Relaxed structures from a DFT study of these cases:
- an In vacancy with added H near the interface of amorphous Al2O3 on amorphous In3GaZn2O8
- an In vacancy near the interface of amorphous Al2O3 on amorphous In3GaZn2O8

They can include metastable forms and reference structures, such as a clean host or a free molecule. Learned potentials proposed many of the starting structures, and made any amorphous part.

A periodic cell (Al52Ga10HIn29O158Zn20), relaxed in r2SCAN:
270
Lattice="11 0 0 0 11 0 0 0 26.1985" pbc="T T T"
O 0.365 10.128 0.205
In 8.307 3.502 0.311
O 7.526 9.451 0.256
In 2.539 3.765 0.604
O 5.58 7.114 0.617
Zn 3.555 0.388 0.776
Zn 6.88 0.195 0.852
O 9.251 5.19 0.997
Ga 5.737 5.225 1.055
In 3.502 7.463 1.1
In 9.386 9.149 1.122
O 5.956 3.175 1.158
O 1.348 7.772 1.188
O 3.854 5.22 1.416
In 0.101 6.072 1.431
Zn 0.038 2.512 1.577
O 9.174 2.276 1.726
O 3.273 9.714 1.733
O 3.285 2.08 1.919
Zn 1.336 9.748 1.96
O 1.034 4.036 2.284
O 5.825 0.124 2.483
O 0.852 0.866 2.543
O 9.389 7.524 2.451
O 8.819 10.566 2.586
Zn 8.45 5.729 2.683
In 5.316 2.15 2.825
O 6.519 5.62 2.776
O 3.948 7.298 3.165
Zn 4.105 5.21 3.407
Ga 10.322 0.174 3.456
Ga 2.321 1.598 3.471
Zn 8.841 2.773 3.54
O 0.531 6.566 3.634
O 0.211 9.503 3.624
In 4.282 9.516 3.563
O 7.142 2.001 3.968
O 9.415 4.546 4.031
O 4.695 3.565 4.237
Zn 2.286 7.175 4.24
Ga 10.137 7.776 4.156
In 7.252 10.731 4.196
O 3.53 0.428 4.285
In 0.626 4.484 4.329
O 6.129 8.954 4.253
O 10.014 1.526 4.616
In 6.402 6.905 4.569
O 2.641 5.352 4.816
O 1.765 2.629 4.896
O 8.497 7.171 5.074
O 2.909 8.756 5.199
Zn 1.138 9.539 5.37
In 6.317 2.9 5.676
O 6.816 5.024 5.74
O 8.774 10.182 5.658
O 10.799 8.171 5.916
O 6.317 0.543 6.014
Zn 4.288 0.562 6.062
In 8.935 5.048 6.079
In 3.178 3.964 6.17
O 0.085 4.901 6.319
O 5.182 6.989 6.308
In 9.175 1.073 6.494
Zn 1.226 1.649 6.537
O 4.496 2.433 6.647
O 8.17 2.991 6.757
In 8.813 8.451 6.942
O 1.227 10.714 6.854
Zn 0.345 6.636 7.067
In 3.835 8.289 7.085
Zn 5.855 5.545 7.381
O 10.669 1.963 7.551
O 4.296 10.31 7.575
O 2.108 2.966 7.721
O 9.348 6.479 7.677
O 1.728 7.83 7.879
In 6.422 10.801 8.033
O 4.181 4.827 8.133
Ga 0.936 9.559 8.237
O 7.199 8.814 8.258
O 8.361 0.609 8.393
In 3.995 2.702 8.742
O 10.182 9.248 8.805
O 5.946 1.808 8.879
In 7.791 2.815 8.871
O 6.84 4.86 8.931
In 0.382 3.111 9.102
O 4.145 8.069 9.222
Zn 8.614 5.671 9.287
O 9.458 3.906 9.677
Zn 2.376 7.438 9.764
In 3.874 10.169 9.78
O 3.245 1.152 9.937
O 1.761 9.787 9.881
In 9.301 0.086 10.165
In 4.914 5.355 10.211
O 5.919 10.393 10.182
Ga 10.252 8.119 10.339
In 6.703 8.385 10.332
O 10.813 1.448 10.419
O 1.859 3.771 10.387
O 0.644 6.967 10.542
O 8.661 7.218 10.468
Zn 1.494 0.599 10.667
O 4.665 3.333 10.74
Zn 5.948 1.631 10.884
O 7.961 1.661 10.872
O 3.182 6.286 11.026
O 6.153 6.602 11.231
O 9.959 9.555 11.534
Ga 3.044 2.872 11.602
In 9.311 2.906 11.824
In 1.421 5.368 11.838
H 4.218 8.573 12.017
O 3.877 9.49 12.037
Zn 7.927 6.326 12.127
O 2.134 1.425 12.311
O 10.907 3.997 12.397
O 6.806 9.007 12.396
O 8.029 4.473 12.541
O 5.255 1.324 12.67
Zn 5.69 10.48 12.74
O 2.991 4.262 12.844
O 10.049 1.42 13.329
Ga 9.917 8.942 13.295
O 8.735 7.494 13.526
Ga 0.886 1.375 13.634
In 2.55 9.172 13.649
O 0.622 8.288 13.732
Zn 4.102 5.395 13.894
O 0.913 5.629 14.024
O 3.603 7.339 14.015
O 5.67 4.118 14.112
Al 10.988 4.168 14.138
Ga 5.746 2.27 14.151
Al 7.558 4.237 14.222
O 7.598 2.44 14.45
O 1.437 10.828 14.45
In 7.078 8.442 14.466
O 6.193 10.322 14.65
O 0.962 2.836 14.751
O 9.43 9.934 14.791
O 9.455 4.464 14.975
Al 0.724 7.026 14.988
In 9.078 1.107 15.186
O 7.312 5.688 15.345
O 3.067 9.282 15.708
O 5.183 1.601 15.836
Al 8.991 5.91 15.943
O 10.196 7.22 15.887
Al 3.679 7.562 15.876
O 5.649 7.64 15.921
O 4.077 5.714 15.965
Al 6.058 0.064 16.21
O 1.932 6.827 16.219
Al 1.816 10.453 16.186
Al 9.745 8.944 16.269
O 2.933 3.454 16.422
Al 5.802 5.8 16.386
Al 1.237 2.61 16.535
O 8.064 8.499 16.575
O 7.738 0.409 16.726
O 10.359 2.022 16.681
Al 2.424 5.136 16.672
O 2.006 1.052 16.847
Al 4.502 2.854 16.938
O 0.288 9.673 16.898
O 0.582 4.277 17.075
O 5.753 4.125 17.215
Al 9.784 3.539 17.424
Al 6.545 8.281 17.444
O 5.474 9.85 17.37
O 8.882 5.109 17.52
O 8.043 2.837 17.857
O 3.872 7.725 17.866
O 6.633 6.383 17.953
Al 7.271 4.407 18.117
O 2.589 10.207 18.219
Al 7.891 1.172 18.317
Al 4.095 9.379 18.347
O 4.208 1.941 18.41
O 2.524 5.284 18.44
Al 0.825 9.585 18.64
Al 2.526 1.072 18.675
O 1.407 2.523 18.774
Al 2.7 6.94 18.924
Al 1.086 4.346 19.051
O 1.309 7.966 19.146
O 6.47 0.565 19.196
O 10.177 3.459 19.234
O 6.817 8.548 19.216
O 9.311 0.832 19.34
O 10.142 9.065 19.268
Al 10.87 1.812 19.525
O 0.018 5.716 19.5
O 0.774 0.168 19.551
Al 7.2 6.816 19.66
Al 5.047 1.508 19.935
O 7.488 4.711 19.878
Al 10.653 7.417 19.913
Al 9.412 5.019 20.007
O 8.902 6.796 20.047
O 4.528 9.353 20.147
Al 6.376 9.977 20.294
Al 9.465 10.319 20.264
O 3.336 0.855 20.392
O 3.422 6.778 20.527
O 5.918 6.392 20.843
O 5.867 2.829 20.926
O 1.843 4.276 20.866
O 7.963 10.183 21.094
O 0.424 1.88 21.268
Al 6.101 4.643 21.282
Al 4.807 7.758 21.281
Al 0.938 0.168 21.441
O 5.543 0.35 21.414
Al 3.773 10.464 21.494
Al 2.932 5.476 21.598
O 0.139 7.42 21.632
O 2.061 9.81 21.563
O 9.751 4.663 21.727
O 10.4 10.384 21.743
O 6.161 8.752 21.967
Al 1.375 3.074 22.066
O 4.35 4.565 22.185
Al 6.412 1.702 22.25
Al 1.692 8.137 22.396
Al 0.138 5.753 22.548
O 3.623 8.266 22.582
O 8.106 2.14 22.694
Al 7.56 9.488 22.662
O 7.141 4.775 22.806
O 1.918 6.3 22.775
Al 8.7 3.87 22.905
O 2.767 2.379 22.97
O 0.684 4.051 23.301
O 3.943 10.882 23.328
Al 10.468 9.987 23.445
O 0.977 0.402 23.455
Al 4.118 3.394 23.502
O 8.996 8.858 23.487
O 7.02 10.962 23.645
O 5.559 2.358 23.679
Al 2.615 0.857 23.884
O 0.744 8.784 23.881
O 10.139 5.959 23.99
O 5.01 6.395 24.079
Al 8.328 1.2 24.235
Al 6.554 5.706 24.225
Al 4.119 7.849 24.207
Al 5.363 10.734 24.382
Al 9.301 7.373 24.483
O 9.784 0.28 24.577
O 9.273 3.513 24.555
O 7.579 7.056 24.829
O 5.359 9.032 24.828
Al 10.973 4.092 24.896
O 3.993 3.391 25.282
Al 0.469 0.704 25.36
O 2.804 8.028 25.356
O 2.298 0.757 25.573
Al 5.66 2.575 25.601
O 6.572 4.553 25.57
O 7.426 1.744 25.66
Al 1.009 8.44 25.653
O 5.153 0.734 25.841
O 0.344 2.453 25.812
Al 6.549 8.154 25.815
O 10.239 7.838 25.895
O 1.037 5.031 25.98

A periodic cell (Al52Ga10HIn29O158Zn20, charge +1, net moment 1 μB), relaxed in r2SCAN:
270
Lattice="11 0 0 0 11 0 0 0 26.1985" pbc="T T T"
O 0.322 10.061 0.211
O 7.528 9.468 0.252
In 8.258 3.51 0.378
In 2.545 3.76 0.641
O 5.562 7.152 0.647
Zn 6.907 0.218 0.835
Zn 3.574 0.341 0.766
O 9.187 5.192 1.043
Ga 5.73 5.259 1.053
In 3.477 7.465 1.102
In 9.38 9.107 1.089
O 5.958 3.191 1.171
O 1.317 7.726 1.167
O 3.849 5.226 1.416
In 0.059 6.041 1.41
Zn 0.044 2.441 1.609
O 9.179 2.244 1.723
O 3.26 9.689 1.755
O 3.288 2.04 1.922
Zn 1.322 9.693 1.959
O 1.018 3.997 2.277
O 9.397 7.511 2.447
O 5.839 0.096 2.475
O 0.851 0.796 2.539
O 8.826 10.518 2.589
Zn 8.419 5.742 2.737
In 5.32 2.119 2.815
O 6.476 5.625 2.814
O 3.928 7.292 3.171
Zn 4.15 5.223 3.401
Ga 10.319 0.112 3.475
Ga 2.321 1.519 3.456
Zn 8.861 2.739 3.539
O 0.532 6.537 3.628
O 0.229 9.457 3.643
In 4.272 9.477 3.587
O 7.149 1.979 3.95
O 9.396 4.52 4.045
O 4.705 3.542 4.239
Ga 10.156 7.757 4.154
In 7.257 10.698 4.185
O 3.543 0.395 4.31
In 0.611 4.468 4.314
Zn 2.284 7.144 4.266
O 6.112 8.934 4.316
O 10.034 1.496 4.604
In 6.397 6.896 4.624
O 2.644 5.308 4.779
O 1.748 2.566 4.868
O 8.506 7.138 5.069
O 2.931 8.711 5.245
Zn 1.161 9.499 5.388
O 8.803 10.155 5.634
In 6.359 2.864 5.666
O 6.815 5.018 5.798
O 10.82 8.129 5.925
O 6.327 0.512 6.012
In 3.187 3.812 5.997
Zn 4.31 0.512 6.089
In 8.956 5.026 6.097
O 0.099 4.873 6.314
O 5.12 6.902 6.349
In 9.211 1.04 6.483
Zn 1.248 1.609 6.556
O 4.552 2.42 6.658
O 8.2 2.956 6.735
In 8.838 8.43 6.932
O 1.241 10.681 6.867
Zn 0.387 6.602 7.082
In 3.832 8.268 7.163
Zn 5.836 5.503 7.418
O 10.69 1.945 7.558
O 4.29 10.296 7.637
O 2.16 2.99 7.678
O 9.38 6.462 7.681
O 1.762 7.796 7.927
In 6.426 10.756 8.031
O 7.155 8.739 8.172
Ga 0.952 9.518 8.242
O 4.238 4.858 8.288
O 8.366 0.574 8.366
In 4.028 2.687 8.725
In 7.811 2.767 8.847
O 10.185 9.231 8.796
O 5.952 1.761 8.902
O 6.888 4.797 8.851
In 0.397 3.111 9.079
Zn 8.637 5.651 9.274
O 4.202 8.064 9.318
O 9.456 3.898 9.678
O 3.182 1.2 9.944
Zn 2.384 7.533 9.898
O 1.778 9.739 9.89
In 3.903 10.205 9.916
In 9.306 0.085 10.138
In 6.549 8.273 10.21
O 6.003 10.331 10.18
In 4.796 5.304 10.342
Ga 10.215 8.105 10.335
O 10.812 1.458 10.41
O 1.851 3.805 10.367
O 8.617 7.215 10.443
O 0.626 6.979 10.579
Zn 1.446 0.524 10.671
O 7.979 1.662 10.849
O 4.664 3.274 10.767
Zn 5.985 1.605 10.905
O 3.162 6.34 11.2
O 6.191 6.486 11.158
Ga 2.998 2.77 11.513
O 9.927 9.569 11.511
In 9.302 2.896 11.833
In 1.387 5.349 11.841
O 3.824 9.804 12.03
Zn 7.921 6.298 12.105
O 2.094 1.369 12.309
O 10.874 4.006 12.426
O 6.6 8.812 12.454
O 8.026 4.465 12.602
O 5.368 1.244 12.687
O 2.938 4.145 12.808
Zn 5.515 10.345 12.779
H 3.803 7.071 13.188
O 10.039 1.394 13.311
Ga 9.947 9.008 13.281
O 8.676 7.612 13.421
Ga 0.857 1.424 13.623
In 2.524 9.44 13.551
O 0.646 8.37 13.684
O 0.915 5.665 14.007
O 3.482 7.566 13.952
Ga 5.909 2.068 14.199
O 5.706 3.906 14.23
Al 10.976 4.212 14.162
Al 7.566 4.195 14.279
Zn 3.872 4.46 14.373
O 7.713 2.399 14.495
In 7.1 8.454 14.543
O 1.351 10.91 14.523
O 6.267 10.364 14.648
O 0.969 2.88 14.737
O 9.412 9.922 14.807
Al 0.752 7.101 14.925
O 9.465 4.474 15.05
In 9.156 1.066 15.217
O 7.306 5.705 15.329
O 3.067 9.335 15.654
O 10.197 7.249 15.811
Al 3.661 7.617 15.844
O 5.243 1.552 15.901
O 4.059 5.762 15.875
O 5.628 7.664 15.912
Al 8.981 5.953 15.967
O 1.935 6.88 16.181
Al 1.841 10.489 16.218
Al 6.119 0.03 16.258
O 3.026 3.522 16.259
Al 9.758 8.954 16.29
Al 5.784 5.833 16.366
Al 1.243 2.626 16.512
O 8.075 8.447 16.592
O 10.404 2.045 16.684
Al 2.371 5.186 16.674
O 7.803 0.37 16.759
O 2.076 1.112 16.838
Al 4.547 2.85 16.939
O 0.293 9.701 16.901
O 0.649 4.315 17.013
O 5.746 4.164 17.194
Al 9.781 3.57 17.375
O 5.49 9.826 17.38
O 8.888 5.151 17.539
Al 6.541 8.265 17.476
O 8.043 2.865 17.808
O 3.859 7.736 17.846
O 6.613 6.403 17.946
Al 7.262 4.434 18.109
O 2.596 10.234 18.182
Al 7.902 1.205 18.319
Al 4.09 9.387 18.346
O 4.205 2.02 18.433
O 2.545 5.298 18.427
Al 0.831 9.611 18.641
Al 2.541 1.11 18.682
O 1.428 2.565 18.749
Al 2.706 6.955 18.937
Al 1.103 4.368 19.069
O 1.322 7.995 19.142
O 6.46 0.603 19.161
O 10.2 3.488 19.17
O 6.817 8.551 19.235
O 10.143 9.092 19.248
O 9.321 0.867 19.335
O 0.034 5.751 19.444
O 0.794 0.203 19.526
Al 10.88 1.841 19.502
Al 7.198 6.815 19.679
O 7.481 4.744 19.861
Al 9.423 5.039 19.947
Al 10.654 7.44 19.896
Al 5.062 1.555 19.954
O 8.911 6.812 20.02
O 4.518 9.368 20.137
Al 9.457 10.344 20.248
Al 6.365 10.004 20.285
O 3.339 0.885 20.38
O 3.413 6.787 20.541
O 1.832 4.303 20.879
O 5.915 6.41 20.863
O 5.882 2.854 20.956
O 7.954 10.219 21.072
O 0.432 1.9 21.243
Al 6.109 4.656 21.314
Al 4.803 7.779 21.295
Al 0.938 0.187 21.435
O 5.549 0.383 21.387
O 2.067 9.829 21.546
Al 3.779 10.499 21.478
O 9.803 4.639 21.634
Al 2.919 5.5 21.632
O 0.13 7.44 21.613
O 10.399 10.399 21.718
O 6.141 8.802 21.972
Al 1.353 3.093 22.072
O 4.338 4.588 22.213
Al 6.463 1.707 22.29
Al 1.676 8.154 22.387
Al 0.082 5.763 22.522
O 3.599 8.26 22.587
O 8.132 2.271 22.691
Al 7.535 9.573 22.659
O 7.153 4.847 22.827
O 1.86 6.3 22.795
O 2.739 2.404 22.996
Al 8.778 4.054 22.961
O 0.619 4.041 23.318
O 3.957 10.91 23.298
O 0.977 0.411 23.428
Al 10.433 10.002 23.421
Al 4.108 3.403 23.516
O 8.957 8.9 23.477
O 7.014 0.076 23.593
O 5.553 2.385 23.693
O 9.823 5.9 23.787
Al 2.614 0.849 23.872
O 0.713 8.796 23.864
O 4.969 6.421 24.117
Al 6.521 5.746 24.239
Al 4.103 7.89 24.216
Al 8.456 1.428 24.253
Al 9.22 7.38 24.427
Al 5.38 10.788 24.362
O 9.796 0.308 24.568
O 9.304 3.369 24.598
O 7.521 7.102 24.846
O 5.343 9.083 24.828
Al 0.035 3.854 24.946
O 3.972 3.383 25.303
Al 0.49 0.605 25.361
O 2.779 8.04 25.357
O 2.311 0.614 25.552
Al 5.653 2.583 25.605
O 6.561 4.586 25.583
Al 0.981 8.402 25.628
O 7.423 1.773 25.671
O 5.157 0.752 25.847
O 10.224 7.756 25.829
Al 6.513 8.196 25.829
O 0.423 2.334 25.854
O 0.974 4.953 25.97

A periodic cell (Al52Ga10HIn29O158Zn20, charge -1, net moment 1 μB), relaxed in r2SCAN:
270
Lattice="11 0 0 0 11 0 0 0 26.1985" pbc="T T T"
O 7.539 9.479 0.232
O 0.332 10.067 0.204
In 8.238 3.527 0.402
In 2.558 3.756 0.643
O 5.543 7.173 0.619
Zn 6.938 0.236 0.829
Zn 3.591 0.348 0.775
O 9.213 5.195 1.027
O 5.973 3.195 1.143
Ga 5.732 5.282 1.051
In 3.465 7.467 1.105
In 9.382 9.095 1.093
O 1.304 7.727 1.153
O 3.853 5.229 1.411
In 0.086 6.02 1.437
Zn 0.044 2.444 1.628
O 9.175 2.26 1.732
O 3.259 9.684 1.745
O 3.279 2.045 1.91
Zn 1.324 9.711 1.966
O 1.028 4.011 2.27
O 5.84 0.127 2.43
O 9.42 7.498 2.438
O 0.856 0.813 2.559
O 8.831 10.522 2.572
Zn 8.446 5.727 2.744
In 5.336 2.132 2.8
O 6.512 5.645 2.764
O 3.902 7.27 3.168
Zn 4.122 5.197 3.425
Ga 10.317 0.109 3.483
Ga 2.335 1.56 3.487
Zn 8.851 2.725 3.568
O 0.535 6.521 3.636
O 0.224 9.453 3.635
In 4.251 9.463 3.599
O 7.145 1.963 3.975
O 9.421 4.505 4.042
O 4.72 3.539 4.184
Ga 10.148 7.742 4.166
O 6.135 8.92 4.181
In 7.239 10.703 4.192
O 3.528 0.382 4.296
In 0.634 4.445 4.34
Zn 2.276 7.133 4.295
O 10.007 1.472 4.623
In 6.404 6.892 4.612
O 2.653 5.307 4.829
O 1.752 2.603 4.887
O 8.509 7.131 5.056
O 2.911 8.716 5.235
Zn 1.14 9.498 5.395
In 6.288 2.889 5.664
O 6.813 5.008 5.729
O 8.767 10.137 5.651
O 10.8 8.124 5.926
O 6.287 0.48 6.013
Zn 4.268 0.528 6.098
In 8.932 4.995 6.101
In 3.119 3.987 6.277
O 0.097 4.873 6.324
O 5.184 7.004 6.333
In 9.152 1.029 6.513
Zn 1.201 1.614 6.538
O 4.469 2.425 6.61
O 8.13 2.952 6.753
O 1.189 10.677 6.867
In 8.815 8.416 6.972
Zn 0.344 6.6 7.103
In 3.829 8.266 7.161
Zn 5.852 5.532 7.398
O 10.624 1.974 7.524
O 4.253 10.294 7.635
O 9.339 6.427 7.687
O 2.107 2.891 7.751
O 1.735 7.779 7.909
In 6.398 10.733 8.045
O 4.162 4.796 8.136
Ga 0.926 9.506 8.238
O 7.189 8.744 8.278
O 8.344 0.547 8.408
In 4.021 2.653 8.728
O 10.171 9.168 8.8
O 5.945 1.758 8.869
In 7.777 2.785 8.878
O 6.837 4.82 8.948
In 0.358 3.044 9.1
Zn 8.592 5.643 9.317
O 4.154 8.027 9.294
O 9.441 3.871 9.719
Zn 2.386 7.452 9.86
O 1.736 9.736 9.876
In 3.859 10.149 9.931
O 3.203 1.179 9.989
In 9.252 0.051 10.201
In 4.931 5.31 10.235
O 5.94 10.366 10.165
O 10.784 1.399 10.428
O 1.788 3.733 10.413
Ga 10.248 8.066 10.352
In 6.658 8.347 10.392
O 8.664 7.164 10.524
O 0.661 6.942 10.601
Zn 1.445 0.507 10.691
O 4.668 3.295 10.724
Zn 5.952 1.541 10.887
O 7.953 1.653 10.886
O 3.199 6.233 11.102
O 6.164 6.544 11.28
Ga 3.029 2.741 11.507
O 9.957 9.516 11.541
In 9.29 2.904 11.847
In 1.416 5.296 11.855
O 3.757 9.743 12.014
Zn 7.916 6.282 12.19
O 2.088 1.355 12.32
O 6.868 9.029 12.411
O 10.819 4.058 12.491
O 5.292 1.252 12.669
O 8.018 4.436 12.691
Zn 5.489 10.319 12.727
O 2.933 4.098 12.81
H 3.905 7.118 13.193
O 10.037 1.411 13.328
Ga 9.914 8.884 13.29
In 2.491 9.421 13.532
Ga 0.858 1.42 13.626
O 8.766 7.416 13.608
O 0.642 8.33 13.721
O 3.477 7.541 13.945
O 0.974 5.626 14.083
Ga 5.887 1.966 14.202
Al 10.988 4.204 14.224
O 5.658 3.819 14.279
Al 7.459 4.126 14.315
Zn 3.852 4.436 14.361
In 7.134 8.528 14.438
O 7.69 2.351 14.535
O 1.327 10.896 14.524
O 6.247 10.406 14.672
O 0.984 2.858 14.759
O 9.401 9.881 14.796
Al 0.774 7.077 14.968
In 9.175 1.038 15.22
O 9.555 4.418 15.269
O 7.303 5.6 15.384
O 3.074 9.335 15.649
Al 3.689 7.622 15.818
O 5.253 1.539 15.949
O 4.07 5.754 15.86
O 10.264 7.231 15.911
O 5.655 7.66 15.872
Al 8.964 6.006 15.986
O 1.976 6.897 16.212
Al 1.845 10.486 16.197
Al 6.141 0.029 16.284
O 3.038 3.514 16.274
Al 9.774 8.933 16.287
Al 5.779 5.832 16.371
Al 1.268 2.616 16.53
O 8.102 8.383 16.577
O 10.428 2.032 16.707
Al 2.402 5.189 16.664
O 7.837 0.343 16.779
O 2.102 1.097 16.837
Al 4.559 2.852 16.947
O 0.299 9.714 16.899
O 0.692 4.326 17.017
Al 9.791 3.638 17.233
O 5.726 4.177 17.237
Al 6.556 8.259 17.442
O 5.507 9.818 17.388
O 8.892 5.213 17.6
O 8.051 2.893 17.745
O 3.887 7.732 17.845
O 6.598 6.417 17.946
Al 7.27 4.449 18.097
O 2.613 10.233 18.201
Al 7.921 1.244 18.298
Al 4.103 9.381 18.337
O 4.206 2.026 18.447
O 2.567 5.3 18.425
Al 0.842 9.623 18.63
Al 2.554 1.109 18.677
O 1.448 2.571 18.726
Al 2.71 6.962 18.915
Al 1.095 4.38 19.019
O 6.474 0.634 19.144
O 10.216 3.515 19.098
O 1.33 8.009 19.135
O 6.833 8.566 19.215
O 10.151 9.112 19.244
O 9.32 0.9 19.334
Al 10.88 1.87 19.447
O 0.053 5.777 19.427
O 0.794 0.22 19.504
Al 7.201 6.833 19.664
O 7.475 4.747 19.854
Al 9.431 5.052 19.867
Al 10.655 7.457 19.878
Al 5.07 1.568 19.954
O 8.914 6.826 20.003
O 4.529 9.377 20.131
Al 9.464 10.372 20.233
Al 6.376 10.021 20.253
O 3.332 0.899 20.392
O 3.413 6.806 20.53
O 1.825 4.317 20.865
O 5.919 6.423 20.851
O 5.892 2.859 20.962
O 7.959 10.236 21.053
O 0.433 1.921 21.209
Al 6.126 4.665 21.292
Al 4.809 7.79 21.286
Al 0.948 0.211 21.401
O 5.556 0.389 21.366
O 2.065 9.84 21.529
Al 3.783 10.506 21.466
O 9.809 4.657 21.579
Al 2.917 5.51 21.608
O 0.125 7.463 21.599
O 10.405 10.429 21.704
O 6.15 8.807 21.967
Al 1.343 3.11 22.053
O 4.339 4.601 22.192
Al 6.485 1.703 22.294
Al 1.675 8.169 22.37
Al 0.072 5.776 22.476
O 3.598 8.277 22.578
Al 7.534 9.6 22.641
O 8.148 2.305 22.679
O 7.158 4.87 22.815
O 1.851 6.309 22.771
Al 8.803 4.115 22.942
O 2.732 2.431 22.99
O 0.593 4.048 23.304
O 3.958 10.93 23.282
O 0.985 0.431 23.413
Al 10.441 10.031 23.405
Al 4.114 3.42 23.499
O 8.96 8.929 23.456
O 6.998 0.099 23.557
O 5.559 2.404 23.679
O 9.781 5.911 23.728
O 0.717 8.816 23.85
Al 2.619 0.871 23.861
O 4.965 6.434 24.091
Al 6.519 5.767 24.226
Al 4.1 7.902 24.209
Al 8.52 1.523 24.255
Al 5.382 10.804 24.345
Al 9.212 7.401 24.397
O 9.809 0.338 24.557
O 9.312 3.378 24.588
O 7.515 7.13 24.824
O 5.337 9.1 24.816
Al 0.048 3.847 24.947
O 3.978 3.397 25.287
O 2.773 8.041 25.346
Al 0.505 0.608 25.362
O 2.325 0.622 25.543
Al 5.656 2.586 25.587
O 6.569 4.619 25.575
Al 0.975 8.408 25.619
O 7.438 1.791 25.651
O 5.16 0.766 25.825
O 10.217 7.774 25.793
Al 6.509 8.217 25.819
O 0.423 2.332 25.859
O 0.987 4.952 25.957
